Relaxed structures: TiN(001) on Sc2O3(110) (bixbyite structure)

The metal film is strained to fit the substrate, and the learned potential PET-MAD placed it. DFT then relaxed the substrate's upper half and the film's two nearest planes, with the rest of the film rigid.

The strained film alone (56 N and 56 Ti atoms), relaxed in r2SCAN+rVV10:
112
Lattice="8.4983 0 0 2.8328 16.0246 0 0 0 31.813" pbc="T T F"
N 2.44 4.524 19.934
N 6.689 4.524 19.936
N 4.918 11.833 19.935
N 9.167 11.835 19.934
N 2.262 0.169 19.956
N 6.512 0.167 19.957
N 4.476 2.338 19.957
N 8.724 2.337 19.958
N 4.641 6.628 19.986
N 8.889 6.628 19.988
N 2.716 9.727 19.986
N 6.969 9.729 19.986
N 2.882 14.019 19.958
N 7.131 14.022 19.958
Ti 0.138 0.171 20.089
Ti 4.386 0.166 20.088
Ti 2.356 2.414 20.102
Ti 6.604 2.416 20.102
Ti 4.569 4.528 20.14
Ti 8.821 4.527 20.14
Ti 2.501 6.506 20.097
Ti 6.75 6.506 20.099
Ti 4.854 9.851 20.098
Ti 9.107 9.852 20.099
Ti 2.787 11.831 20.139
Ti 7.037 11.828 20.14
Ti 5.001 13.942 20.102
Ti 9.252 13.943 20.102
N 0.138 0.168 22.046
N 4.387 0.167 22.046
N 2.55 7.01 21.996
N 6.797 7.011 21.996
Ti 4.672 7.131 22.027
Ti 8.923 7.142 22.026
Ti 2.685 9.22 22.028
Ti 6.934 9.226 22.027
N 4.808 9.35 21.996
N 9.059 9.345 21.997
Ti 2.263 0.166 22.084
Ti 6.511 0.167 22.083
Ti 4.484 2.314 22.108
Ti 8.731 2.314 22.108
N 2.36 2.392 22.055
N 6.61 2.392 22.056
Ti 2.444 4.568 22.108
N 4.567 4.572 22.072
Ti 6.696 4.565 22.109
N 8.816 4.572 22.072
N 2.791 11.791 22.072
Ti 4.913 11.794 22.108
N 7.04 11.782 22.071
Ti 9.161 11.792 22.108
Ti 2.875 14.044 22.107
N 4.997 13.966 22.056
Ti 7.124 14.044 22.107
N 9.247 13.966 22.055
Ti 0.138 0.168 24.136
N 2.263 0.167 24.136
Ti 4.387 0.168 24.136
N 6.512 0.167 24.136
Ti 2.364 2.457 24.136
N 4.488 2.457 24.136
Ti 6.613 2.457 24.136
N 8.738 2.457 24.136
N 2.465 4.746 24.136
Ti 4.59 4.746 24.136
N 6.714 4.746 24.136
Ti 8.839 4.746 24.136
Ti 2.566 7.035 24.136
N 4.691 7.035 24.136
Ti 6.815 7.035 24.136
N 8.94 7.035 24.136
N 2.667 9.324 24.136
Ti 4.792 9.325 24.136
N 6.917 9.324 24.136
Ti 9.041 9.325 24.136
Ti 2.769 11.614 24.136
N 4.893 11.614 24.136
Ti 7.018 11.614 24.136
N 9.142 11.614 24.136
N 2.87 13.903 24.136
Ti 4.994 13.903 24.136
N 7.119 13.903 24.136
Ti 9.243 13.903 24.136
N 0.138 0.168 26.249
Ti 2.263 0.168 26.249
N 4.387 0.168 26.249
Ti 6.512 0.168 26.249
N 2.364 2.457 26.249
Ti 4.488 2.457 26.249
N 6.613 2.457 26.249
Ti 8.738 2.457 26.249
Ti 2.465 4.746 26.249
N 4.59 4.746 26.249
Ti 6.714 4.746 26.249
N 8.839 4.746 26.249
N 2.566 7.035 26.249
Ti 4.691 7.035 26.249
N 6.815 7.035 26.249
Ti 8.94 7.035 26.249
Ti 2.667 9.325 26.249
N 4.792 9.325 26.249
Ti 6.917 9.325 26.249
N 9.041 9.325 26.249
N 2.769 11.614 26.249
Ti 4.893 11.614 26.249
N 7.018 11.614 26.249
Ti 9.142 11.614 26.249
Ti 2.87 13.903 26.249
N 4.994 13.903 26.249
Ti 7.119 13.903 26.249
N 9.243 13.903 26.249

The substrate's slab alone (96 O and 64 Sc atoms), relaxed in r2SCAN+rVV10:
160
Lattice="8.4983 0 0 2.8328 16.0246 0 0 0 31.813" pbc="T T F"
O 5.356 1.201 5.5
O 4.779 6.732 5.508
O 2.523 9.213 5.5
O 10.444 14.744 5.508
Sc 1.056 5.086 5.617
O 8.932 7.026 5.58
Sc 6.721 13.098 5.617
O 6.099 15.039 5.58
O 2.112 3.327 5.669
O 7.778 11.339 5.669
Sc 4.031 2.662 5.793
O 7.66 4.728 5.83
Sc 6.845 6.725 5.796
Sc 9.697 10.675 5.793
O 4.827 12.741 5.83
Sc 4.013 14.737 5.796
O 0.856 0.672 5.874
O 6.522 8.684 5.874
Sc 7.277 0.722 5.96
Sc 4.444 8.734 5.96
O 4.845 3.979 7
Sc 1.595 7.855 7.01
O 10.511 11.991 7
Sc 7.261 15.867 7.01
Sc 1.361 2.012 7.245
O 2.139 5.746 7.156
Sc 7.027 10.024 7.245
O 7.804 13.758 7.156
O 7.809 2.316 7.304
Sc 4.238 5.977 7.326
O 4.976 10.328 7.304
Sc 9.903 13.989 7.326
O 3.474 1.665 7.42
O 9.14 9.677 7.42
Sc 6.873 4.112 7.621
Sc 4.04 12.124 7.621
O 6.303 6.198 7.683
O 3.655 7.965 7.674
O 3.47 14.211 7.683
O 9.321 15.977 7.674
O 0.818 0.731 8.933
Sc 4.021 3.147 8.887
O 9.319 7.304 8.915
O 6.483 8.743 8.933
Sc 9.687 11.159 8.887
O 6.487 15.316 8.915
O 1.894 3.238 8.996
O 7.559 11.25 8.996
Sc 7.296 1.279 9.107
Sc 1.614 5.287 9.134
Sc 4.463 9.291 9.107
Sc 7.28 13.3 9.134
O 8.089 4.862 9.195
O 5.256 12.874 9.195
O 6.062 3.002 9.269
O 3.776 5.174 9.267
O 3.229 11.015 9.269
O 9.441 13.187 9.267
Sc 7.292 6.878 9.362
Sc 4.459 14.89 9.362
O 6.336 0.096 10.507
O 3.503 8.108 10.507
Sc 1.61 1.864 10.559
O 3.761 2.042 10.587
Sc 7.275 9.876 10.559
O 9.427 10.054 10.587
Sc 7.076 4.009 10.836
O 6.078 5.863 10.77
Sc 1.416 8.01 10.808
Sc 4.243 12.021 10.836
O 3.245 13.876 10.77
Sc 7.081 16.023 10.808
O 8.086 2.149 10.91
O 5.253 10.161 10.91
O 1.897 5.97 11.083
Sc 4.046 6.153 11.085
O 7.563 13.982 11.083
Sc 9.712 14.165 11.085
O 7.829 7.912 11.157
O 4.996 15.925 11.157
Sc 6.876 1.147 12.319
Sc 4.043 9.16 12.319
O 1.894 2.821 12.402
O 8.089 4.99 12.41
O 7.56 10.833 12.402
O 5.256 13.002 12.41
O 6.07 3.14 12.473
O 3.237 11.152 12.473
Sc 4.039 2.721 12.59
Sc 6.878 6.715 12.57
Sc 9.705 10.733 12.59
Sc 4.045 14.728 12.57
O 4.844 0.722 12.72
O 3.76 4.774 12.663
O 4.843 7.283 12.732
O 2.011 8.734 12.72
O 9.425 12.787 12.663
O 10.509 15.296 12.732
Sc 1.614 4.873 12.848
Sc 7.28 12.886 12.848
O 7.821 1.776 14.045
O 7.697 7.995 13.977
O 4.988 9.788 14.045
O 4.864 16.008 13.977
Sc 7.284 3.85 14.052
Sc 4.451 11.862 14.052
Sc 1.414 2.002 14.259
Sc 4.239 6.008 14.293
O 2.166 6.34 14.259
Sc 7.079 10.014 14.259
Sc 9.905 14.021 14.293
O 7.831 14.352 14.259
O 6.326 5.66 14.366
O 3.494 13.672 14.366
Sc 4.029 0.152 14.513
Sc 9.694 8.164 14.513
O 3.49 2.231 14.574
O 9.155 10.243 14.574
O 0.822 4.009 14.651
O 6.487 12.021 14.651
Sc 6.846 7.106 15.805
Sc 4.013 15.118 15.805
O 6.454 3.248 15.867
O 3.641 4.715 15.919
O 4.737 7.242 15.9
O 3.621 11.261 15.867
O 9.306 12.728 15.919
O 10.403 15.254 15.9
O 0.93 1.198 16.133
Sc 7.281 1.267 16.063
Sc 1.636 5.294 16.142
O 6.595 9.21 16.133
Sc 4.449 9.279 16.063
Sc 7.302 13.306 16.142
O 5.215 0.88 16.156
O 8.916 7.011 16.218
O 2.382 8.893 16.156
O 6.083 15.023 16.218
Sc 4.385 2.84 16.459
Sc 10.05 10.852 16.459
O 9.204 4.085 17.477
Sc 4.487 5.781 17.463
O 6.58 5.99 17.46
O 6.372 12.097 17.477
Sc 10.152 13.793 17.463
O 3.748 14.003 17.46
Sc 7.033 3.984 17.646
Sc 9.903 7.987 17.61
Sc 4.2 11.997 17.646
Sc 7.07 15.999 17.61
O 3.154 1.708 17.816
Sc 1.152 2.216 17.805
O 2.604 6.429 17.837
O 8.82 9.72 17.816
Sc 6.817 10.229 17.805
O 8.27 14.441 17.837
O 7.653 1.958 17.983
O 4.82 9.97 17.983
O 5.056 3.922 18.064
O 2.224 11.934 18.064

The strained film alone (56 N and 56 Ti atoms), relaxed in r2SCAN+rVV10:
112
Lattice="8.4983 0 0 2.8328 16.0246 0 0 0 31.813" pbc="T T F"
N 3.952 2.036 20.287
N 8.201 2.036 20.287
N 1.929 4.326 20.287
N 6.178 4.326 20.287
N 4.155 6.615 20.287
N 8.404 6.615 20.287
N 2.131 8.904 20.287
N 6.38 8.904 20.287
N 4.357 11.193 20.287
N 8.606 11.193 20.287
N 6.583 13.482 20.287
N 10.832 13.482 20.287
N 4.559 15.772 20.287
N 8.808 15.772 20.287
Ti 1.827 2.034 20.428
Ti 6.077 2.034 20.428
Ti 4.053 4.324 20.428
Ti 8.302 4.324 20.428
Ti 2.03 6.613 20.428
Ti 6.279 6.613 20.428
Ti 4.256 8.902 20.428
Ti 8.505 8.902 20.428
Ti 2.232 11.191 20.428
Ti 6.481 11.191 20.428
Ti 4.458 13.48 20.428
Ti 8.707 13.48 20.428
Ti 6.684 15.77 20.428
Ti 10.933 15.77 20.428
N 1.827 2.035 22.369
Ti 3.952 2.035 22.406
N 6.077 2.035 22.369
Ti 8.201 2.035 22.406
Ti 1.928 4.325 22.406
N 4.053 4.324 22.369
Ti 6.178 4.325 22.406
N 8.302 4.324 22.369
N 2.03 6.613 22.369
Ti 4.154 6.614 22.406
N 6.279 6.613 22.369
Ti 8.403 6.614 22.406
Ti 2.131 8.903 22.406
N 4.256 8.902 22.369
Ti 6.38 8.903 22.406
N 8.505 8.902 22.369
N 2.232 11.192 22.369
Ti 4.357 11.192 22.406
N 6.481 11.192 22.369
Ti 8.606 11.192 22.406
N 4.458 13.481 22.369
Ti 6.582 13.482 22.406
N 8.707 13.481 22.369
Ti 10.832 13.482 22.406
Ti 4.559 15.771 22.406
N 6.684 15.77 22.369
Ti 8.808 15.771 22.406
N 10.933 15.77 22.369
Ti 1.827 2.034 24.464
N 3.952 2.034 24.464
Ti 6.076 2.034 24.464
N 8.201 2.034 24.464
N 1.928 4.323 24.464
Ti 4.053 4.323 24.464
N 6.177 4.323 24.464
Ti 8.302 4.323 24.464
Ti 2.029 6.612 24.464
N 4.154 6.612 24.464
Ti 6.279 6.612 24.464
N 8.403 6.612 24.464
N 2.131 8.902 24.464
Ti 4.255 8.902 24.464
N 6.38 8.902 24.464
Ti 8.504 8.902 24.464
Ti 2.232 11.191 24.464
N 4.356 11.191 24.464
Ti 6.481 11.191 24.464
N 8.605 11.191 24.464
Ti 4.457 13.48 24.464
N 6.582 13.48 24.464
Ti 8.707 13.48 24.464
N 10.831 13.48 24.464
N 4.559 15.769 24.464
Ti 6.683 15.769 24.464
N 8.808 15.769 24.464
Ti 10.932 15.769 24.464
N 1.827 2.034 26.576
Ti 3.952 2.034 26.576
N 6.076 2.034 26.576
Ti 8.201 2.034 26.576
Ti 1.928 4.323 26.576
N 4.053 4.323 26.576
Ti 6.177 4.323 26.576
N 8.302 4.323 26.576
N 2.029 6.612 26.576
Ti 4.154 6.612 26.576
N 6.279 6.612 26.576
Ti 8.403 6.612 26.576
Ti 2.131 8.902 26.576
N 4.255 8.902 26.576
Ti 6.38 8.902 26.576
N 8.504 8.902 26.576
N 2.232 11.191 26.576
Ti 4.356 11.191 26.576
N 6.481 11.191 26.576
Ti 8.605 11.191 26.576
N 4.457 13.48 26.576
Ti 6.582 13.48 26.576
N 8.707 13.48 26.576
Ti 10.831 13.48 26.576
Ti 4.559 15.769 26.576
N 6.683 15.769 26.576
Ti 8.808 15.769 26.576
N 10.932 15.769 26.576
